Relaxed surfaces of Au2SbNbO6 (C2/m)

Miller indices refer to the conventional cell with roughly a = 9.6 Å, b = 8.6 Å, c = 7.1 Å, beta = 90.8°. A slab's termination, or an adsorbate's site, needn't be the most stable one. Unless it was free, the lattice is the bulk crystal's, which may come from another functional.

A (110) slab (8 Au, 4 Nb, 24 O and 4 Sb atoms), relaxed in r2SCAN:
40
Lattice="6.462 0 0 -0.0978 7.1315 0 0 0 26.8077" pbc="T T F"
O 2.376 1.997 7.336
O 6.252 0.677 7.85
Au 1.64 3.84 7.779
O 3.495 6.743 8.012
Sb 1.795 0.384 8.118
Au 5.542 2.541 8.074
O 0.843 5.723 8.074
O 4.938 4.398 8.298
Nb 5.203 6.147 8.547
O 1.765 0.652 10.017
O 5.294 6.377 10.397
O 2.253 3.18 11.345
Nb 1.89 1.473 11.708
O 6.212 1.704 11.705
Au 1.581 4.946 11.901
O 3.591 0.736 12.117
Sb 5.251 7.128 12.174
Au 5.422 3.554 12.271
O 0.82 6.723 12.565
O 4.743 5.405 12.974
O 1.621 1.726 13.834
O 5.544 0.409 14.242
Au 0.942 3.577 14.537
Sb 1.113 0.003 14.634
O 2.773 6.395 14.691
Au 4.784 2.185 14.906
O 0.152 5.428 15.102
Nb 4.474 5.658 15.1
O 4.111 3.951 15.463
O 1.07 0.754 16.411
O 4.599 6.479 16.791
Nb 1.161 0.984 18.261
O 1.426 2.733 18.51
O 5.521 1.408 18.734
Au 0.822 4.591 18.733
Sb 4.569 6.747 18.69
O 2.869 0.389 18.796
Au 4.724 3.292 19.029
O 0.112 6.455 18.958
O 3.988 5.135 19.471

A (010) slab (12 Au, 6 Nb, 36 O and 6 Sb atoms), relaxed in r2SCAN:
60
Lattice="7.1322 0 0 0.1773 9.6081 0 0 0 29.2376" pbc="T T F"
O 5.55 0.46 6.685
O 1.759 9.148 6.685
Au 3.566 0 6.932
Sb 0 0 7.572
O 0.503 1.406 8.775
O 6.807 8.202 8.775
O 3.064 2.065 9.947
O 4.246 7.543 9.947
Au 4.934 2.704 10.127
Au 2.375 6.904 10.127
Nb 1.309 2.221 10.307
Nb 6.001 7.387 10.307
O 6.81 3.445 10.378
O 0.499 6.163 10.378
O 1.811 3.871 11.51
O 5.498 5.738 11.51
Au 3.655 4.804 11.626
O 0.907 1.08 11.698
O 6.403 8.528 11.698
Sb 0.089 4.804 11.811
Sb 0 0 13.004
Au 3.566 0 13.14
O 5.455 0.993 13.226
O 6.526 3.612 13.191
O 0.784 5.997 13.191
O 1.854 8.615 13.226
O 0.469 1.264 14.619
Au 2.274 2.247 14.619
Nb 5.766 2.648 14.619
O 4.041 3.121 14.619
O 3.268 6.487 14.619
Nb 1.544 6.96 14.619
Au 5.036 7.361 14.619
O 6.841 8.344 14.619
O 5.455 0.993 16.012
O 6.526 3.612 16.046
O 0.784 5.997 16.046
O 1.854 8.615 16.012
Au 3.566 0 16.098
Sb 0 0 16.233
Sb 0.089 4.804 17.427
O 0.907 1.08 17.539
O 6.403 8.528 17.539
Au 3.655 4.804 17.612
O 1.811 3.871 17.728
O 5.498 5.738 17.728
Nb 1.309 2.221 18.931
O 6.81 3.445 18.859
O 0.499 6.163 18.859
Nb 6.001 7.387 18.931
Au 4.934 2.704 19.111
Au 2.375 6.904 19.111
O 3.064 2.065 19.291
O 4.246 7.543 19.291
O 0.503 1.406 20.462
O 6.807 8.202 20.462
Sb 0 0 21.665
Au 3.566 0 22.305
O 5.55 0.46 22.552
O 1.759 9.148 22.552

A (11-1) slab (12 Au, 6 Nb, 36 O and 6 Sb atoms), relaxed in r2SCAN:
60
Lattice="6.462 0 0 0.5855 9.5404 0 0 0 28.8399" pbc="T T F"
O 1.18 3.012 7.623
Au 6.242 4.479 7.897
O 5.4 8.653 8.194
O 3.552 1.543 8.647
O 4.999 5.901 8.592
O 0.833 0.356 8.755
Sb 5.284 0.76 8.979
Nb 1.817 2.189 9.098
Au 1.773 5.527 9.634
O 0.861 7.333 9.556
O 6.062 2.386 9.651
Nb 5.201 7.292 9.699
O 3.494 8.089 10.05
O 2.362 3.601 10.232
Sb 1.768 8.785 10.499
O 6.087 9.257 10.672
O 1.691 1.031 11.088
Au 5.326 3.352 11.28
O 5.379 6.569 11.508
Au 1.676 4.366 12.034
O 1.638 8.004 12.246
Au 4.763 0.588 12.361
Au 0.948 1.827 12.927
O 4.691 4.256 12.998
Sb 5.302 6.092 13.374
O 0.846 5.458 13.566
O 3.53 6.689 13.813
O 4.102 1.563 13.942
Nb 1.814 7.447 14.039
O 6.138 7.674 14.208
O 6.59 2.87 14.632
Nb 4.452 3.096 14.801
O 2.165 8.98 14.898
O 2.737 3.854 15.027
O 5.42 5.085 15.274
Sb 0.964 4.451 15.466
O 1.575 6.287 15.842
Au 5.319 8.716 15.913
Au 0.918 0.414 16.479
O 4.629 2.539 16.594
Au 4.59 6.178 16.806
O 0.887 3.974 17.332
Au 0.94 7.191 17.559
O 4.575 9.512 17.752
O 0.179 1.286 18.168
Sb 4.499 1.759 18.341
O 3.904 6.942 18.608
O 2.772 2.454 18.79
Nb 1.066 3.251 19.141
Au 4.493 5.016 19.206
O 6.666 8.157 19.189
O 5.406 3.21 19.284
Nb 4.449 8.354 19.741
Sb 0.397 0.243 19.861
O 4.848 0.647 20.085
O 1.267 4.642 20.248
O 2.714 9 20.193
O 0.867 1.89 20.646
Au 6.486 6.065 20.943
O 5.086 7.531 21.217

A (111) slab (12 Au, 6 Nb, 36 O and 6 Sb atoms), relaxed in r2SCAN with the first 26 atoms held:
60
Lattice="6.462 0 0 -0.7811 9.6581 0 0 0 29.7001" pbc="T T F"
O 1.632 1.563 11.636
Au 4.779 2.627 12.128
O 0.144 8.8 12.134
O 5.536 0.858 12.821
Au 0.901 7.032 12.828
O 4.049 8.095 13.32
Sb 1.113 0.835 13.392
O 1.56 5.33 13.58
O 2.883 0.361 13.945
Au 4.727 6.244 14.027
O 1.014 2.562 14.21
Nb 4.583 0.05 14.72
O 5.521 4.48 14.829
O -0.523 9.512 14.871
Nb 1.195 4.284 14.98
O 4.764 1.772 15.49
Au 0.271 7.748 15.673
O 2.896 3.973 15.755
O 3.438 8.662 16.12
Sb 4.666 3.499 16.308
O 0.949 5.897 16.38
O 0.242 3.476 16.879
Au 4.096 6.96 16.872
Au 0.999 1.707 17.572
O 4.853 5.192 17.566
O 4.146 2.77 18.064
O 0.991 5.036 7.59
Au 1.526 3.139 8.25
O 2.061 1.277 8.916
O 4.691 3.94 9.05
Sb 1.141 6.131 9.106
O 0.86 7.996 9.112
Au 5.405 2.055 9.418
O 2.903 6.024 9.664
O 6.196 0.206 10.081
Nb 1.822 0.038 10.169
Nb 4.49 5.199 10.374
O 0.174 5.279 10.539
O 4.931 7.129 10.716
O 2.765 9.246 10.884
Au 0.979 3.448 11.127
Sb 4.551 8.796 11.529
O 3.884 4.417 11.886
O 1.113 9.575 17.815
Sb 0.446 5.196 18.171
Au 4.8 0.886 18.573
O 2.232 4.746 18.816
O 0.067 6.863 18.984
O 4.824 8.713 19.161
Nb 0.508 8.792 19.326
Nb 3.957 4.295 19.531
O 6.045 4.127 19.619
O 2.095 7.968 20.036
Au 0.374 2.279 20.282
O 4.138 5.996 20.588
Sb 3.857 7.861 20.594
O 1.088 0.394 20.65
O 3.718 3.056 20.784
Au 4.253 1.195 21.45
O 4.007 8.956 22.111
